Relaxed surfaces of Na8UO6 (R-3)

Miller indices refer to the conventional cell with roughly a = 6.4 Å, c = 17.4 Å. A slab's termination, or an adsorbate's site, needn't be the most stable one. Unless it was free, the lattice is the bulk crystal's, which may come from another functional.

A (0001) slab (32 Na, 24 O and 4 U atoms, net moment 4.7 μB), relaxed in r2SCAN with the first 24 atoms held:
60
Lattice="6.357 0 0 -0.0482 11.0929 0 0 0 25.4036" pbc="T T F"
O 0.904 2.016 11.113
O 4.492 3.786 11.135
O 1 5.299 11.116
O 4.058 7.563 11.113
O 1.289 9.332 11.135
O 4.154 10.846 11.116
Na 2.123 0.276 11.872
Na 5.089 1.701 11.851
Na 2.369 3.587 11.866
Na 5.277 5.823 11.872
Na 1.886 7.247 11.851
Na 5.523 9.134 11.866
Na 0.837 1.965 13.538
Na 1.083 5.276 13.532
Na 3.992 7.512 13.538
Na 4.238 10.823 13.532
Na 4.474 3.852 13.552
Na 1.271 9.399 13.552
O 2.206 0.253 14.288
O 5.071 1.767 14.269
O 2.303 3.536 14.29
O 5.361 5.8 14.288
O 1.869 7.313 14.269
O 5.457 9.083 14.29
Na 4.292 0.065 7.428
Na 1.007 1.861 7.351
Na 4.13 3.756 7.449
Na 1.09 5.611 7.428
Na 4.161 7.408 7.351
Na 0.928 9.302 7.449
O 1.787 3.681 8.631
O 4.941 9.227 8.631
O 5.417 2.171 8.654
O 5.478 5.273 8.666
O 2.215 7.717 8.654
O 2.275 10.82 8.666
Na 3.136 1.847 9.566
Na 6.29 7.393 9.566
Na 0.027 0.027 9.762
U -0.001 3.706 9.843
Na 3.181 5.573 9.762
U 3.153 9.252 9.843
U 3.208 1.847 15.561
Na 3.179 5.526 15.642
U 0.005 7.393 15.561
Na -0.023 11.072 15.642
Na 0.07 3.706 15.838
Na 3.225 9.252 15.838
O 4.086 0.279 16.737
O 4.146 3.382 16.749
O 0.883 5.826 16.737
O 0.943 8.928 16.749
O 1.419 1.872 16.772
O 4.574 7.418 16.772
Na 5.433 1.797 17.955
Na 5.271 5.488 17.976
Na 2.23 7.343 17.955
Na 2.068 11.035 17.976
Na 2.2 3.691 18.053
Na 5.354 9.238 18.053

A (10-17) slab (80 Na, 60 O and 10 U atoms, net moment 12.8 μB), relaxed in r2SCAN with the first 52 atoms held:
150
Lattice="12.7614 0 0 -3.0688 14.1345 0 0 0 26.4327" pbc="T T F"
U 0.021 0.971 11.355
U 6.402 0.971 11.355
O 2.242 5.078 11.761
O 8.623 5.078 11.761
Na 0.894 6.96 11.801
Na 7.275 6.96 11.801
Na -0.978 11.142 11.84
Na 5.403 11.142 11.84
O -2.199 13.035 11.894
O 4.181 13.035 11.894
Na 3.208 2.604 12.262
Na 9.589 2.604 12.262
O -1.237 6.482 12.392
O 5.144 6.482 12.392
Na 2.022 12.436 12.432
Na 8.403 12.436 12.432
O 4.518 0.496 12.594
O 10.899 0.496 12.594
Na -1.81 8.677 12.555
Na 4.571 8.677 12.555
Na 0.072 4.374 12.725
Na 6.453 4.374 12.725
O 2.412 8.078 13.093
O 8.792 8.078 13.093
Na 1.19 9.971 13.146
Na 7.57 9.971 13.146
Na 2.387 0.018 13.186
Na 8.767 0.018 13.186
O 1.038 1.9 13.226
O 7.419 1.9 13.226
U 3.259 6.007 13.632
U 9.64 6.007 13.632
O -0.9 10.114 14.037
O 5.48 10.114 14.037
Na 5.329 2.043 14.117
Na 11.71 2.043 14.117
Na -2.248 11.995 14.077
Na 4.132 11.995 14.077
O 4.107 3.936 14.17
O 10.488 3.936 14.17
Na 0.066 7.639 14.538
Na 6.446 7.639 14.538
Na 1.948 3.337 14.708
Na 8.329 3.337 14.708
O 2.001 11.517 14.669
O 8.382 11.517 14.669
Na 1.428 13.712 14.831
Na 7.809 13.712 14.831
O 1.375 5.531 14.871
O 7.756 5.531 14.871
Na 3.31 9.41 15.001
Na 9.691 9.41 15.001
Na 1.401 3.628 6.675
Na 7.782 3.628 6.675
Na 4.684 4.81 7.531
Na 11.065 4.81 7.531
Na -0.253 7.031 7.703
Na 6.128 7.031 7.703
Na 1.362 12.918 7.834
Na 7.743 12.918 7.834
Na 3.125 8.774 7.989
Na 9.506 8.774 7.989
O 0.451 4.928 8.095
O 6.831 4.928 8.095
O 1.921 10.744 8.291
O 8.302 10.744 8.291
Na 1.224 0.119 8.444
Na 7.605 0.119 8.444
O 4.014 6.707 8.525
O 10.395 6.707 8.525
O -0.612 12.238 8.895
O 5.768 12.238 8.895
Na 1.983 6.2 9.081
Na 8.363 6.2 9.081
Na 4.112 1.93 9.226
Na 10.493 1.93 9.226
U 0.171 10.296 9.253
U 6.552 10.296 9.253
O 0.855 8.244 9.54
O 7.236 8.244 9.54
O 5.499 0.054 9.636
O 11.88 0.054 9.636
Na 0.976 3.618 9.827
Na 7.356 3.618 9.827
Na 3.458 11.822 9.762
Na 9.839 11.822 9.762
Na -1.238 7.509 10.165
Na 5.142 7.509 10.165
O 1.821 1.412 10.319
O 8.202 1.412 10.319
O -1.678 9.725 10.332
O 4.702 9.725 10.332
Na 0.184 13.635 10.533
Na 6.564 13.635 10.533
Na 4.321 4.963 10.606
Na 10.702 4.963 10.606
Na 2.56 9.109 10.777
Na 8.941 9.109 10.777
O 5.466 2.846 10.97
O 11.847 2.846 10.97
O 1.103 10.919 11.105
O 7.484 10.919 11.105
O 4.221 6.975 15.155
O 10.602 6.975 15.155
O -0.657 12.983 15.242
O 5.724 12.983 15.242
Na 1.157 0.687 15.275
Na 7.538 0.687 15.275
Na -0.799 5.143 15.83
Na 5.582 5.143 15.83
U 0.069 10.945 15.834
U 6.45 10.945 15.834
O 0.966 9.044 16.23
O 7.347 9.044 16.23
O 5.491 0.957 16.302
O 11.872 0.957 16.302
Na 2.248 7.066 16.498
Na 8.629 7.066 16.498
Na 4.116 2.864 16.562
Na 10.497 2.864 16.562
O 2.022 2.166 16.781
O 8.403 2.166 16.781
O -1.795 10.487 16.94
O 4.586 10.487 16.94
Na 3.128 12.439 16.892
Na 9.509 12.439 16.892
Na 0.164 14.07 17.339
Na 6.545 14.07 17.339
Na -1.395 8.071 17.397
Na 4.986 8.071 17.397
O 0.938 11.812 17.535
O 7.319 11.812 17.535
Na 1.849 4.547 17.64
Na 8.229 4.547 17.64
O -0.378 3.569 17.694
O 6.003 3.569 17.694
U 0.344 1.64 17.952
U 6.725 1.64 17.952
Na 2.235 9.935 17.987
Na 8.616 9.935 17.987
O 3.407 6.156 18.163
O 9.788 6.156 18.163
O -1.994 13.916 18.255
O 4.386 13.916 18.255
Na -1.026 11.775 18.757
Na 5.354 11.775 18.757
Na 5.027 5.051 19.11
Na 11.408 5.051 19.11
Na 2.438 6.938 19.937
Na 8.819 6.938 19.937

A (2-1-13) slab (64 Na, 48 O and 8 U atoms, net moment 9.7 μB), relaxed in r2SCAN with the first 48 atoms held:
120
Lattice="11.093 0 0 -3.7213 13.283 0 0 0 26.5653" pbc="T T F"
Na 1.857 3.435 11.291
U 9.26 3.583 11.342
Na -0.003 10.077 11.291
U 7.399 10.224 11.342
Na 5.57 3.73 11.393
Na 3.709 10.372 11.393
O -0.146 1.993 11.49
O -2.006 8.634 11.49
O 7.665 1.937 11.586
O 5.804 8.579 11.586
O 3.633 1.773 11.846
O 1.772 8.414 11.846
Na 5.721 0.862 12.017
Na 3.86 7.503 12.017
Na 1.599 0.745 12.187
Na -0.261 7.386 12.187
Na 9.383 0.625 12.419
Na 7.522 7.266 12.419
Na 3.605 5.011 13.052
Na 1.744 11.653 13.052
Na 0.295 4.891 13.283
Na -1.566 11.533 13.283
Na 7.266 4.774 13.454
Na 5.406 11.416 13.454
O 9.354 3.863 13.624
O 7.494 10.504 13.624
O 5.323 3.699 13.884
O 3.462 10.34 13.884
O 2.04 3.643 13.98
O 0.18 10.285 13.98
Na 7.418 1.906 14.077
U 3.727 2.053 14.128
Na 5.557 8.547 14.077
U 1.867 8.695 14.128
Na 0.037 2.201 14.179
Na -1.824 8.842 14.179
O 5.414 0.463 14.277
O 3.554 7.105 14.277
O 2.132 0.408 14.372
O 0.271 7.049 14.372
O 9.193 0.244 14.632
O 7.333 6.885 14.632
Na -1.672 5.974 14.803
Na -3.533 12.615 14.803
Na 5.299 5.857 14.974
Na 3.438 12.499 14.974
Na 1.989 5.737 15.205
Na 0.129 12.378 15.205
Na -1.488 5.772 6.38
Na 8.961 1.094 7.468
Na 0.593 8.028 7.541
Na 7.427 7.822 7.751
Na -1.935 12.684 7.773
O -1.475 7.206 8.044
O 10.855 0.223 8.129
O 3.367 13.272 8.41
O 5.529 6.577 8.489
O 2.404 6.692 8.519
Na 5.771 11.599 8.509
O 0.287 13.023 8.459
Na 7.26 4.802 8.637
Na 3.789 2.014 8.728
U 1.936 11.746 8.725
Na 0.171 2.416 8.781
U 3.845 5.243 8.84
O 0.631 10.081 8.892
O 5.278 3.687 8.992
O 2.287 3.791 9.004
Na -1.556 9.33 9.023
Na 0.586 5.427 9.114
O 3.546 10.429 9.065
Na 5.122 8.775 9.152
Na 6.948 2.121 9.268
O 9.06 3.309 9.292
O 7.246 9.874 9.291
Na 2.162 8.572 9.668
Na 9.21 6.609 10.13
Na 7.323 13.251 10.249
Na 4.128 13.041 10.469
Na 6.031 6.515 10.605
Na -0.244 12.987 10.613
O 1.921 12.122 10.897
O 4.046 5.511 10.952
O -0.39 5.13 11.165
O -2.165 11.783 11.169
O 7.691 5.159 11.266
O 5.846 11.778 11.29
Na 7.411 10.263 16.034
O 3.797 2.265 16.117
Na 9.283 3.624 16.103
O 1.958 8.907 16.13
Na 5.864 3.474 16.29
Na 3.96 10.108 16.263
O -0.253 1.993 16.465
O 7.71 2.027 16.502
O -2.135 8.634 16.478
O 5.824 8.708 16.506
Na 1.755 3.415 16.596
Na 1.776 0.605 16.701
Na -0.123 9.973 16.662
U 9.282 0.568 16.785
Na 5.669 0.759 16.782
U 7.384 7.236 16.775
Na 3.813 7.337 16.755
Na -0.168 6.984 16.857
O 8.852 5.718 16.963
O 7.15 12.336 17.04
O 5.878 5.7 17.147
O 4.059 12.279 17.15
O 2.015 5.685 17.51
O -0.004 12.379 17.492
Na 4.015 4.879 18.39
Na 5.754 10.975 18.422
Na 1.997 11.575 18.38
Na 7.595 4.537 18.537
Na -2.011 11.66 18.464
Na 1.868 7.583 18.969
Na 3.723 0.911 19.065
Na 0.77 4.691 19.16
Na -1.903 8.257 19.938
